Relaxed structures from a DFT study of interstitial O at the intrinsic stacking fault on (111) in Ge (Fd-3m)

They can include metastable forms, forms that only their symmetry keeps from distorting, and reference structures, such as a clean host or a free molecule. Many lattices were held, and may come from another functional. Learned potentials proposed many of the starting structures, and made any amorphous part.

A periodic cell with the fault and a point defect at one site (192 Ge and 1 O atoms), relaxed in r2SCAN:
193
Lattice="12.0491 -6.9566 0 0 13.9131 0 0 0 26.2725" pbc="T T T"
O 11.721 5.586 0.128
Ge 12.025 -6.565 0.177
Ge 6.022 -3.469 2.443
Ge 4.017 0.011 2.447
Ge 8.025 0.023 2.45
Ge 6.028 3.491 2.442
Ge 10.059 3.49 2.401
Ge 0 6.961 2.441
Ge 4.022 6.98 2.446
Ge 8.041 6.967 2.442
Ge 1.988 10.456 2.418
Ge 10.031 -3.442 2.461
Ge 2.017 3.507 2.457
Ge 0.007 0.173 2.592
Ge 1.994 -1.125 3.246
Ge 10.066 5.824 3.231
Ge 8.031 -4.626 3.264
Ge 6.025 -1.148 3.265
Ge 10.032 -1.13 3.272
Ge 4.021 2.332 3.264
Ge 12.047 2.326 3.251
Ge 8.047 2.351 3.257
Ge 2.018 5.823 3.267
Ge 6.029 5.813 3.26
Ge 4.004 9.307 3.257
Ge 0.001 2.451 3.383
Ge 8.033 -4.627 5.724
Ge 6.023 -1.15 5.724
Ge 2.006 -1.148 5.71
Ge 10.038 -1.137 5.733
Ge 4.018 2.33 5.724
Ge 8.033 2.335 5.718
Ge 2.01 5.815 5.729
Ge 6.026 5.809 5.72
Ge 10.044 5.805 5.698
Ge 0 9.288 5.714
Ge 4.014 9.291 5.718
Ge 12.047 -4.573 5.811
Ge 10.04 -5.789 6.541
Ge 4.013 -2.304 6.54
Ge 8.033 -2.307 6.542
Ge 2.01 1.173 6.544
Ge 6.028 1.171 6.537
Ge 10.04 1.181 6.543
Ge 4.019 4.65 6.54
Ge 8.037 4.654 6.536
Ge 2.009 8.134 6.54
Ge 6.023 8.129 6.537
Ge -0.001 11.607 6.533
Ge 0 4.693 6.592
Ge 10.038 -5.794 8.997
Ge 4.015 -2.311 8.996
Ge 8.032 -2.313 8.998
Ge 2.01 1.164 8.999
Ge 6.026 1.166 8.995
Ge 10.041 1.171 9
Ge 4.017 4.644 8.997
Ge 8.033 4.647 8.994
Ge 0 4.667 9.034
Ge 2.007 8.126 8.998
Ge 6.022 8.123 8.994
Ge 0 11.601 8.991
Ge 6.024 -3.472 9.818
Ge 10.041 -3.473 9.82
Ge 0.001 0.005 9.817
Ge 4.019 0.007 9.82
Ge 8.035 0.007 9.819
Ge 2.01 3.485 9.821
Ge 6.027 3.485 9.817
Ge 10.041 3.489 9.819
Ge 0 6.981 9.841
Ge 4.016 6.964 9.818
Ge 8.03 6.963 9.82
Ge 2.009 10.444 9.819
Ge 6.025 -3.479 12.294
Ge 10.041 -3.481 12.295
Ge 0.002 -0.002 12.293
Ge 4.019 -0.001 12.295
Ge 8.035 0 12.295
Ge 2.012 3.477 12.295
Ge 6.027 3.478 12.293
Ge 10.042 3.481 12.295
Ge 0.001 6.965 12.31
Ge 4.018 6.956 12.294
Ge 8.032 6.956 12.295
Ge 2.01 10.436 12.295
Ge 8.033 -2.321 13.12
Ge 2.009 1.156 13.119
Ge 6.026 1.158 13.119
Ge 10.038 1.162 13.126
Ge 0 4.636 13.116
Ge 4.018 4.636 13.12
Ge 8.033 4.636 13.121
Ge 2.012 8.118 13.126
Ge 6.024 8.114 13.12
Ge 10.041 8.112 13.119
Ge 0.001 11.592 13.122
Ge 4.017 11.592 13.12
Ge 8.033 -2.329 15.595
Ge 2.009 1.148 15.594
Ge 6.026 1.15 15.595
Ge 10.04 1.152 15.601
Ge 0.001 4.624 15.59
Ge 4.019 4.628 15.595
Ge 8.034 4.628 15.596
Ge 2.011 8.107 15.6
Ge 6.025 8.107 15.596
Ge 10.042 8.103 15.594
Ge 0.001 11.584 15.598
Ge 4.017 11.584 15.596
Ge 10.042 -3.492 16.412
Ge 4.018 -0.01 16.416
Ge 8.034 -0.011 16.418
Ge 2.01 3.467 16.413
Ge 6.027 3.468 16.418
Ge 10.042 3.471 16.424
Ge 0.002 6.942 16.41
Ge 4.019 6.946 16.419
Ge 8.033 6.946 16.417
Ge 2.01 10.425 16.423
Ge 6.025 10.425 16.417
Ge 0.001 13.902 16.419
Ge 10.039 -3.501 18.867
Ge 4.017 -0.017 18.871
Ge 8.033 -0.018 18.873
Ge 2.01 3.459 18.869
Ge 6.026 3.46 18.874
Ge 10.041 3.464 18.882
Ge -0.001 6.928 18.864
Ge 4.017 6.938 18.875
Ge 8.031 6.939 18.874
Ge 2.007 10.416 18.88
Ge 6.023 10.419 18.873
Ge 0 13.897 18.876
Ge 6.025 -1.176 19.691
Ge 10.04 -1.186 19.683
Ge 0.002 2.303 19.689
Ge 4.018 2.301 19.69
Ge 8.033 2.3 19.694
Ge 12.048 2.285 19.681
Ge 2.009 5.775 19.688
Ge 6.025 5.778 19.694
Ge 10.04 5.787 19.7
Ge 4.018 9.257 19.694
Ge 8.03 9.258 19.69
Ge 2.01 12.738 19.693
Ge 6.024 -1.18 22.149
Ge 10.037 -1.195 22.14
Ge 0.001 2.304 22.148
Ge 4.017 2.297 22.149
Ge 12.047 2.274 22.135
Ge 2.009 5.768 22.146
Ge 8.028 9.252 22.149
Ge 8.031 2.293 22.152
Ge 6.023 5.773 22.153
Ge 10.031 5.785 22.161
Ge 4.019 9.249 22.154
Ge 2.016 12.733 22.152
Ge 12.048 4.604 22.921
Ge 8.027 -2.343 22.972
Ge 2.006 1.142 22.967
Ge 6.022 1.137 22.973
Ge 10.033 1.115 22.962
Ge 0 4.618 22.974
Ge 4.016 4.613 22.975
Ge 8.03 4.612 22.972
Ge 2.013 8.082 22.967
Ge 6.026 8.089 22.976
Ge 10.043 8.112 22.976
Ge 4.021 11.569 22.969
Ge 12.018 4.187 25.326
Ge 9.996 -5.699 25.432
Ge 7.979 -2.346 25.433
Ge 9.978 0.989 25.416
Ge 6.012 1.143 25.432
Ge 2.046 1.169 25.424
Ge 0.004 4.614 25.435
Ge 4.035 4.604 25.436
Ge 8.057 4.6 25.427
Ge 2.047 8.018 25.425
Ge 6.037 8.066 25.436
Ge 4.018 11.561 25.426
Ge 9.963 3.262 26.219
Ge 2.065 10.312 26.231
Ge 10.004 -3.416 26.268
Ge 7.966 -0.07 26.265
Ge 4.017 -0.03 26.261
Ge 2.023 3.475 26.263
Ge 6.037 3.458 26.255
Ge 0.005 6.919 26.253
Ge 4.046 6.896 26.261
Ge 8.065 6.931 26.257
Ge 6.009 10.382 26.257
